Relaxed structures: monolayer Bi2Te3 on Sc(0001)

The learned potential PET-MAD placed the sheet on the contact. DFT then relaxed the sheet and the contact's outer planes.

The sheet on a slab of the contact (Bi8Sc35Te12), relaxed in r2SCAN+rVV10:
55
Lattice="8.7441 0 0 -4.3721 7.5726 0 0 0 34.5247" pbc="T T F"
Sc 0 0 6.918
Sc 3.123 1.082 6.918
Sc 6.246 2.164 6.918
Sc 0.625 3.245 6.918
Sc 3.747 4.327 6.918
Sc -1.874 5.409 6.918
Sc 1.249 6.491 6.918
Sc 4.997 0.721 9.452
Sc -0.625 1.803 9.452
Sc 2.498 2.885 9.452
Sc 5.621 3.967 9.452
Sc 0 5.048 9.452
Sc 3.123 6.13 9.452
Sc -2.498 7.212 9.452
Sc 0 0 12.075
Sc 3.123 1.082 12.075
Sc 6.246 2.164 12.075
Sc 0.625 3.245 12.075
Sc 3.747 4.327 12.075
Sc -1.874 5.409 12.075
Sc 1.249 6.491 12.075
Sc 4.997 0.721 14.654
Sc -0.625 1.803 14.654
Sc 2.498 2.885 14.654
Sc 5.621 3.967 14.654
Sc 0 5.048 14.654
Sc 3.123 6.13 14.654
Sc -2.498 7.212 14.654
Sc 0.718 3.284 17.096
Sc 1.14 6.537 17.081
Sc 3.136 1.13 17.217
Sc 3.735 4.442 17.172
Sc 8.712 0.032 17.343
Sc 6.214 2.173 17.345
Sc -1.83 5.271 17.264
Te 2.687 6.226 19.329
Te 4.126 2.735 19.393
Te -0.753 3.29 19.442
Te -2.326 7.106 19.375
Bi 6.919 1.124 21.788
Bi -0.014 7.068 21.781
Bi 5.954 3.994 22.035
Bi 2.294 1.68 22.053
Te 3.595 3.673 23.881
Te -0.704 3.833 24.15
Te -3.111 7.428 24.202
Te 1.465 7.511 24.325
Bi 5.764 2.552 26.085
Bi -0.897 6.264 26.139
Bi 1.403 2.326 26.225
Bi 3.535 6.178 26.406
Te 7.923 1.209 27.889
Te 3.62 1.273 27.892
Te 1.316 4.944 27.945
Te 5.816 5.009 28.002
